Relaxed surfaces of Gd3AlO6 (Cmc21)

Miller indices refer to the conventional cell with roughly a = 8.9 Å, b = 11.1 Å, c = 5.4 Å. A slab's termination, or an adsorbate's site, needn't be the most stable one. Unless it was free, the lattice is the bulk crystal's, which may come from another functional.

A (110) slab (4 Al, 12 Gd and 24 O atoms, net moment 28 μB), relaxed in r2SCAN:
40
Lattice="5.4297 0 0 0 7.1761 0 0 0 28.7304" pbc="T T F"
O 1.643 2.95 7.939
Gd 2.308 0.824 8.104
O 1.502 5.977 8.154
Al 2.244 4.459 8.677
O 3.971 4.581 8.989
O 3.961 0.827 9.431
Gd 5.224 2.783 9.539
O 1.205 0.995 9.934
Gd 5.405 6.218 10.058
O 1.358 4.288 10.27
O 4.125 2.895 11.527
Gd 2.714 0.903 11.622
O 3.951 6.181 11.851
O 1.235 6.401 12.087
Gd 2.487 4.534 12.244
O 1.333 2.504 12.863
Al 5.01 2.662 13.047
O 4.133 1.234 13.642
Gd 5.21 6.371 13.749
O 4.374 3.98 14.059
O 1.66 4.789 14.671
Gd 2.495 2.397 14.982
O 1.418 0.358 15.088
Al 2.295 6.106 15.683
O 4.047 6.264 15.868
Gd 5.202 4.234 16.486
O 3.949 2.367 16.644
O 1.236 2.587 16.879
Gd 5.429 0.689 17.109
O 1.41 5.873 17.203
O 4.073 4.48 18.46
Gd 2.69 2.55 18.673
O 3.92 0.597 18.797
Gd 2.509 5.985 19.191
O 1.246 0.765 19.299
O 1.256 4.187 19.741
Al 4.959 4.31 20.053
Gd 5.022 0.768 20.627
O 4.216 2.791 20.577
O 4.358 5.818 20.791

A (221) slab (8 Al, 24 Gd and 48 O atoms, net moment 56 μB), relaxed in r2SCAN with the first 35 atoms held:
80
Lattice="7.1761 0 0 1.592 12.9186 0 0 0 26.534" pbc="T T F"
Gd 4.527 5.125 11.149
O 7.517 10.336 11.115
Al 6.083 11.387 11.085
O 0.768 0.367 11.21
Gd 6.389 8.212 11.37
Gd 6.263 1.882 11.603
O 4.788 10.28 11.602
Gd 0.913 4.954 11.848
Gd 2.379 11.147 11.827
O 4.667 0.018 11.917
Al 2.685 7.636 11.895
Gd 2.649 1.316 12.048
O 4.23 3.132 12.27
O 6.158 6.144 12.269
O 1.018 2.757 12.513
O 2.946 6.078 12.711
O 2.509 9.034 12.962
O 6.408 8.534 13.572
O 3.98 12.213 13.614
O 8.427 11.793 13.866
Al 4.491 3.033 14.026
O 5.925 1.981 14.056
Gd 4.527 9.689 14.09
O 0.768 4.931 14.151
Gd 6.389 12.777 14.311
O 3.196 1.925 14.543
Gd 6.263 6.446 14.544
Gd 0.787 2.793 14.768
Gd 8.09 9.518 14.789
Al 2.685 12.2 14.836
O 4.667 4.582 14.858
Gd 2.649 5.88 14.989
O 4.23 7.696 15.211
O 6.158 10.708 15.21
O 1.018 7.322 15.454
O 8.013 12.238 7.722
O 4.273 2.852 7.864
O 1.194 2.657 8.037
O 7.55 5.888 8.017
O 2.467 8.705 8.226
Gd 4.641 0.569 8.319
Gd 6.391 3.68 8.382
Al 6.18 6.83 8.363
O 4.78 5.901 8.634
Gd 7.972 10.271 8.698
Al 2.756 3.007 8.808
O 6.26 8.495 8.786
Gd 2.395 6.586 8.857
Gd 0.871 0.461 8.963
Gd 4.208 9.603 9.302
O 5.783 11.432 9.299
O 6.184 1.542 9.357
O 2.662 11.123 9.554
O 2.923 1.41 9.671
O 2.599 4.464 9.864
O 6.407 4.006 10.507
O 4.001 7.698 10.67
O 1.289 7.232 10.804
O 2.92 10.612 15.556
O 0.907 0.665 15.865
O 4.852 0.201 16.426
O 2.343 3.904 16.442
O 6.768 3.459 16.604
O 5.895 6.599 16.947
Al 4.45 7.653 16.989
Gd 2.924 1.301 17.235
Gd 4.791 4.439 17.245
O 8.01 9.44 17.172
O 3.141 6.507 17.311
Gd 6.272 11.045 17.499
Gd 6.474 1.204 17.718
Al 1.022 3.822 17.688
Gd 8.041 7.142 17.677
O 4.537 9.214 17.753
Gd 2.73 10.703 17.834
O 4.358 12.147 18.02
O 4.619 2.477 18.11
O 1.216 2.216 18.376
O 8.138 11.996 18.381
O 0.645 5.229 18.574
